Relaxed structures from a DFT study of cyclo[CH2CH2CHCHCH] adsorbed on Al-terminated γ-TiAl(110)

They can include metastable forms and reference structures, such as a clean host or a free molecule. Learned potentials proposed many of the starting structures, and made any amorphous part.

A slab (Al48C5H7Ti36), relaxed in rev-vdW-DF2 with the first 48 atoms held:
96
Lattice="12.1905 0 0 -4.0635 11.2331 0 0 0 25" pbc="T T F"
Al 0 1.404 6
Al 4.064 1.404 6
Al 8.127 1.404 6
Al 0 4.212 6
Al 4.064 4.212 6
Al 8.127 4.212 6
Al 0 7.021 6
Al 4.064 7.021 6
Al 8.127 7.021 6
Al 0 9.829 6
Al 4.064 9.829 6
Al 8.127 9.829 6
Ti 2.032 0 7.404
Ti 6.095 0 7.404
Ti 10.159 0 7.404
Ti 2.032 2.808 7.404
Ti 6.095 2.808 7.404
Ti 10.159 2.808 7.404
Ti -2.032 5.617 7.404
Ti 2.032 5.617 7.404
Ti 6.095 5.617 7.404
Ti -2.032 8.425 7.404
Ti 2.032 8.425 7.404
Ti 6.095 8.425 7.404
Al 0 1.404 8.808
Al 4.064 1.404 8.808
Al 8.127 1.404 8.808
Al 0 4.212 8.808
Al 4.064 4.212 8.808
Al 8.127 4.212 8.808
Al 0 7.021 8.808
Al 4.064 7.021 8.808
Al 8.127 7.021 8.808
Al 0 9.829 8.808
Al 4.064 9.829 8.808
Al 8.127 9.829 8.808
Ti 2.032 0 10.212
Ti 6.095 0 10.212
Ti 10.159 0 10.212
Ti 2.032 2.808 10.212
Ti 6.095 2.808 10.212
Ti 10.159 2.808 10.212
Ti -2.032 5.617 10.212
Ti 2.032 5.617 10.212
Ti 6.095 5.617 10.212
Ti -2.032 8.425 10.212
Ti 2.032 8.425 10.212
Ti 6.095 8.425 10.212
Al -0.002 1.395 11.627
Al 4.065 1.415 11.635
Al 8.128 1.406 11.634
Al -0.001 4.202 11.632
Al 4.057 4.219 11.645
Al 8.133 4.215 11.636
Al 0 7.029 11.633
Al 4.056 7.014 11.646
Al 8.133 7.019 11.637
Al 0.003 9.838 11.627
Al 4.061 9.821 11.636
Al 8.127 9.823 11.634
Ti 2.037 0.003 13.033
Ti 6.105 0.007 13.04
Ti 10.171 2.801 13.041
Ti -2.006 5.614 13.033
Ti -2.012 8.43 13.039
Ti 6.082 11.222 13.042
Ti 2.009 2.809 13.052
Ti 6.1 2.821 13.056
Ti 1.965 5.615 13.066
Ti 6.107 5.618 13.068
Ti 2.008 8.424 13.053
Ti 6.095 8.412 13.058
Al -0.005 1.372 14.342
Al 0.003 9.861 14.344
Al 4.063 1.417 14.36
Al 8.134 1.407 14.365
Al 4.038 4.219 14.364
Al 8.165 4.214 14.371
Al 4.033 7.011 14.367
Al 8.171 7.022 14.372
Al 4.055 9.819 14.366
Al 8.135 9.822 14.359
Al 0.011 4.163 14.56
Al 0.011 7.064 14.577
H 2.229 4.469 16.624
H -1.861 5.549 16.616
C -0.777 5.573 16.75
C -0.016 6.77 16.746
H 2.196 6.837 16.688
C 0.028 4.421 16.783
H -0.402 3.456 17.069
H -0.499 7.7 17.067
C 1.419 4.844 17.272
C 1.377 6.406 17.287
H 1.607 4.436 18.279
H 1.494 6.796 18.311

A slab (Al48C5H7Ti36), relaxed in rev-vdW-DF2 with the first 48 atoms held:
96
Lattice="12.1905 0 0 -4.0635 11.2331 0 0 0 25" pbc="T T F"
Al 0 1.404 6
Al 4.064 1.404 6
Al 8.127 1.404 6
Al 0 4.212 6
Al 4.064 4.212 6
Al 8.127 4.212 6
Al 0 7.021 6
Al 4.064 7.021 6
Al 8.127 7.021 6
Al 0 9.829 6
Al 4.064 9.829 6
Al 8.127 9.829 6
Ti 2.032 0 7.404
Ti 6.095 0 7.404
Ti 10.159 0 7.404
Ti 2.032 2.808 7.404
Ti 6.095 2.808 7.404
Ti 10.159 2.808 7.404
Ti -2.032 5.617 7.404
Ti 2.032 5.617 7.404
Ti 6.095 5.617 7.404
Ti -2.032 8.425 7.404
Ti 2.032 8.425 7.404
Ti 6.095 8.425 7.404
Al 0 1.404 8.808
Al 4.064 1.404 8.808
Al 8.127 1.404 8.808
Al 0 4.212 8.808
Al 4.064 4.212 8.808
Al 8.127 4.212 8.808
Al 0 7.021 8.808
Al 4.064 7.021 8.808
Al 8.127 7.021 8.808
Al 0 9.829 8.808
Al 4.064 9.829 8.808
Al 8.127 9.829 8.808
Ti 2.032 0 10.212
Ti 6.095 0 10.212
Ti 10.159 0 10.212
Ti 2.032 2.808 10.212
Ti 6.095 2.808 10.212
Ti 10.159 2.808 10.212
Ti -2.032 5.617 10.212
Ti 2.032 5.617 10.212
Ti 6.095 5.617 10.212
Ti -2.032 8.425 10.212
Ti 2.032 8.425 10.212
Ti 6.095 8.425 10.212
Al 0.002 1.414 11.632
Al 4.058 1.401 11.637
Al 8.134 1.397 11.645
Al 0.002 4.221 11.627
Al 4.063 4.21 11.634
Al 8.125 4.202 11.635
Al 0 7.027 11.634
Al 4.066 7.028 11.636
Al 8.124 7.011 11.627
Al -0.006 9.831 11.637
Al 4.071 9.835 11.646
Al 8.127 9.82 11.633
Ti 2.005 0.002 13.033
Ti 2.019 2.814 13.042
Ti 2.045 5.626 13.042
Ti 6.085 5.609 13.04
Ti 10.154 5.613 13.033
Ti -2.051 8.419 13.039
Ti 10.226 0 13.066
Ti 6.091 2.795 13.056
Ti 10.181 2.807 13.052
Ti 2.032 8.437 13.058
Ti 6.118 8.425 13.053
Ti 2.02 11.232 13.068
Al 0.005 4.244 14.343
Al 8.124 6.988 14.344
Al 4.024 1.402 14.372
Al 8.153 1.397 14.365
Al 4.057 4.208 14.365
Al 8.128 4.199 14.36
Al -0.008 7.027 14.358
Al 4.072 7.03 14.366
Al -0.043 9.827 14.372
Al 4.093 9.838 14.367
Al -0.011 1.452 14.564
Al 8.115 9.783 14.575
H 1.86 0.047 16.619
H 9.961 1.146 16.631
H 5.927 10.01 16.678
C 0.775 0.027 16.751
C -0.027 1.184 16.779
C 8.138 10.067 16.75
H 0.408 2.144 17.073
H 8.615 9.133 17.066
C 10.773 0.765 17.273
C 6.744 10.436 17.285
H 10.593 1.171 18.282
H 6.618 10.043 18.306

A slab (Al48C5H7Ti36), relaxed in rev-vdW-DF2 with the first 48 atoms held:
96
Lattice="12.1905 0 0 -4.0635 11.2331 0 0 0 25" pbc="T T F"
Al 0 1.404 6
Al 4.064 1.404 6
Al 8.127 1.404 6
Al 0 4.212 6
Al 4.064 4.212 6
Al 8.127 4.212 6
Al 0 7.021 6
Al 4.064 7.021 6
Al 8.127 7.021 6
Al 0 9.829 6
Al 4.064 9.829 6
Al 8.127 9.829 6
Ti 2.032 0 7.404
Ti 6.095 0 7.404
Ti 10.159 0 7.404
Ti 2.032 2.808 7.404
Ti 6.095 2.808 7.404
Ti 10.159 2.808 7.404
Ti -2.032 5.617 7.404
Ti 2.032 5.617 7.404
Ti 6.095 5.617 7.404
Ti -2.032 8.425 7.404
Ti 2.032 8.425 7.404
Ti 6.095 8.425 7.404
Al 0 1.404 8.808
Al 4.064 1.404 8.808
Al 8.127 1.404 8.808
Al 0 4.212 8.808
Al 4.064 4.212 8.808
Al 8.127 4.212 8.808
Al 0 7.021 8.808
Al 4.064 7.021 8.808
Al 8.127 7.021 8.808
Al 0 9.829 8.808
Al 4.064 9.829 8.808
Al 8.127 9.829 8.808
Ti 2.032 0 10.212
Ti 6.095 0 10.212
Ti 10.159 0 10.212
Ti 2.032 2.808 10.212
Ti 6.095 2.808 10.212
Ti 10.159 2.808 10.212
Ti -2.032 5.617 10.212
Ti 2.032 5.617 10.212
Ti 6.095 5.617 10.212
Ti -2.032 8.425 10.212
Ti 2.032 8.425 10.212
Ti 6.095 8.425 10.212
Al 4.06 1.396 11.619
Al 8.126 1.396 11.62
Al 4.073 4.212 11.63
Al 8.118 4.21 11.631
Al 4.064 7.028 11.622
Al 8.132 7.029 11.621
Al -0.01 9.81 11.631
Al 4.064 9.828 11.63
Al 8.136 9.847 11.633
Al 0.004 1.436 11.658
Al 0 4.209 11.68
Al -0.005 6.986 11.655
Ti 2.04 0.023 13.049
Ti 10.166 0.034 13.049
Ti 6.093 2.787 12.974
Ti 6.098 5.637 12.97
Ti -2.035 8.4 13.044
Ti 2.016 8.384 13.041
Ti 6.114 8.458 13.021
Ti 2.015 11.191 13.012
Ti 2.126 2.835 13.118
Ti 10.066 2.832 13.12
Ti 2.118 5.583 13.113
Ti 10.072 5.581 13.112
Al 4.109 1.374 14.345
Al 8.073 1.368 14.34
Al 4.102 7.045 14.336
Al 8.099 7.04 14.343
Al 4.059 9.824 14.344
Al 0.008 1.442 14.373
Al 0.001 4.206 14.397
Al -0.008 6.974 14.368
Al -0.003 9.804 14.358
Al 8.134 9.851 14.359
Al 7.877 4.198 14.649
Al 4.316 4.204 14.659
H 4.889 1.927 16.707
H 7.232 1.907 16.672
H 6.121 5.992 16.669
C 4.914 4.146 16.811
C 7.275 4.12 16.827
C 6.107 4.906 16.793
H 4 4.623 17.189
H 8.209 4.568 17.189
C 6.857 2.728 17.315
C 5.299 2.751 17.324
H 7.265 2.532 18.32
H 4.901 2.592 18.339

A slab (Al48C5H7Ti36), relaxed in rev-vdW-DF2 with the first 48 atoms held:
96
Lattice="12.1905 0 0 -4.0635 11.2331 0 0 0 25" pbc="T T F"
Al 0 1.404 6
Al 4.064 1.404 6
Al 8.127 1.404 6
Al 0 4.212 6
Al 4.064 4.212 6
Al 8.127 4.212 6
Al 0 7.021 6
Al 4.064 7.021 6
Al 8.127 7.021 6
Al 0 9.829 6
Al 4.064 9.829 6
Al 8.127 9.829 6
Ti 2.032 0 7.404
Ti 6.095 0 7.404
Ti 10.159 0 7.404
Ti 2.032 2.808 7.404
Ti 6.095 2.808 7.404
Ti 10.159 2.808 7.404
Ti -2.032 5.617 7.404
Ti 2.032 5.617 7.404
Ti 6.095 5.617 7.404
Ti -2.032 8.425 7.404
Ti 2.032 8.425 7.404
Ti 6.095 8.425 7.404
Al 0 1.404 8.808
Al 4.064 1.404 8.808
Al 8.127 1.404 8.808
Al 0 4.212 8.808
Al 4.064 4.212 8.808
Al 8.127 4.212 8.808
Al 0 7.021 8.808
Al 4.064 7.021 8.808
Al 8.127 7.021 8.808
Al 0 9.829 8.808
Al 4.064 9.829 8.808
Al 8.127 9.829 8.808
Ti 2.032 0 10.212
Ti 6.095 0 10.212
Ti 10.159 0 10.212
Ti 2.032 2.808 10.212
Ti 6.095 2.808 10.212
Ti 10.159 2.808 10.212
Ti -2.032 5.617 10.212
Ti 2.032 5.617 10.212
Ti 6.095 5.617 10.212
Ti -2.032 8.425 10.212
Ti 2.032 8.425 10.212
Ti 6.095 8.425 10.212
Al 4.064 1.411 11.622
Al 8.132 1.413 11.621
Al -0.009 4.194 11.631
Al 4.064 4.211 11.63
Al 8.136 4.231 11.633
Al -0.003 7.013 11.62
Al 4.063 7.012 11.62
Al 0.01 9.828 11.631
Al 4.054 9.827 11.63
Al -0.005 1.369 11.655
Al 8.131 7.052 11.658
Al 8.127 9.825 11.68
Ti 6.099 0.021 12.97
Ti 2.017 2.767 13.042
Ti 6.114 2.841 13.021
Ti 10.157 2.785 13.043
Ti -2.023 5.64 13.049
Ti 2.016 5.574 13.012
Ti 6.103 5.65 13.049
Ti 2.032 8.404 12.975
Ti 6.001 8.449 13.119
Ti -1.938 8.451 13.119
Ti -1.946 11.199 13.115
Ti 6.008 11.199 13.11
Al 4.103 1.427 14.337
Al 8.1 1.425 14.341
Al 4.059 4.208 14.344
Al 0.046 6.991 14.345
Al 4.01 6.985 14.341
Al -0.009 1.358 14.368
Al -0.002 4.188 14.358
Al 8.134 4.235 14.358
Al 8.134 7.059 14.373
Al 8.125 9.823 14.397
Al 0.255 9.82 14.652
Al 3.816 9.817 14.656
H 6.082 0.379 16.668
H 0.903 7.528 16.675
H 3.247 7.547 16.708
C 0.861 9.742 16.829
C 3.223 9.766 16.809
C 2.031 10.526 16.793
H -0.071 10.19 17.193
H 4.138 10.242 17.184
C 1.28 8.349 17.317
C 2.838 8.371 17.324
H 0.873 8.154 18.322
H 3.237 8.214 18.339

A slab (Al48C5H7Ti36), relaxed in rev-vdW-DF2 with the first 48 atoms held:
96
Lattice="12.1905 0 0 -4.0635 11.2331 0 0 0 25" pbc="T T F"
Al 0 1.404 6
Al 4.064 1.404 6
Al 8.127 1.404 6
Al 0 4.212 6
Al 4.064 4.212 6
Al 8.127 4.212 6
Al 0 7.021 6
Al 4.064 7.021 6
Al 8.127 7.021 6
Al 0 9.829 6
Al 4.064 9.829 6
Al 8.127 9.829 6
Ti 2.032 0 7.404
Ti 6.095 0 7.404
Ti 10.159 0 7.404
Ti 2.032 2.808 7.404
Ti 6.095 2.808 7.404
Ti 10.159 2.808 7.404
Ti -2.032 5.617 7.404
Ti 2.032 5.617 7.404
Ti 6.095 5.617 7.404
Ti -2.032 8.425 7.404
Ti 2.032 8.425 7.404
Ti 6.095 8.425 7.404
Al 0 1.404 8.808
Al 4.064 1.404 8.808
Al 8.127 1.404 8.808
Al 0 4.212 8.808
Al 4.064 4.212 8.808
Al 8.127 4.212 8.808
Al 0 7.021 8.808
Al 4.064 7.021 8.808
Al 8.127 7.021 8.808
Al 0 9.829 8.808
Al 4.064 9.829 8.808
Al 8.127 9.829 8.808
Ti 2.032 0 10.212
Ti 6.095 0 10.212
Ti 10.159 0 10.212
Ti 2.032 2.808 10.212
Ti 6.095 2.808 10.212
Ti 10.159 2.808 10.212
Ti -2.032 5.617 10.212
Ti 2.032 5.617 10.212
Ti 6.095 5.617 10.212
Ti -2.032 8.425 10.212
Ti 2.032 8.425 10.212
Ti 6.095 8.425 10.212
Al 4.063 1.412 11.622
Al 8.132 1.413 11.621
Al -0.01 4.194 11.631
Al 4.064 4.211 11.63
Al 8.136 4.23 11.633
Al -0.003 7.012 11.619
Al 4.063 7.013 11.62
Al 0.01 9.828 11.631
Al 4.054 9.826 11.631
Al -0.005 1.369 11.655
Al 8.131 7.052 11.658
Al 8.127 9.825 11.68
Ti 6.098 0.021 12.97
Ti 2.016 2.768 13.042
Ti 6.114 2.841 13.021
Ti 10.156 2.784 13.044
Ti -2.024 5.639 13.049
Ti 2.015 5.574 13.012
Ti 6.103 5.651 13.049
Ti 2.03 8.403 12.974
Ti 6.002 8.449 13.121
Ti -1.939 8.451 13.116
Ti -1.946 11.2 13.113
Ti 6.008 11.198 13.112
Al 4.102 1.428 14.336
Al 8.099 1.424 14.343
Al 4.059 4.208 14.344
Al 0.044 6.99 14.344
Al 4.009 6.985 14.341
Al -0.008 1.358 14.368
Al -0.003 4.188 14.358
Al 8.133 4.234 14.359
Al 8.135 7.059 14.373
Al 8.127 9.822 14.397
Al 0.248 9.82 14.651
Al 3.808 9.816 14.657
H 6.083 0.376 16.665
H 0.859 7.53 16.687
H 3.205 7.537 16.699
C 0.841 9.747 16.816
C 3.204 9.754 16.82
C 2.02 10.523 16.791
H -0.085 10.206 17.184
H 4.124 10.222 17.192
C 1.247 8.354 17.319
C 2.805 8.36 17.325
H 0.841 8.176 18.327
H 3.204 8.189 18.337
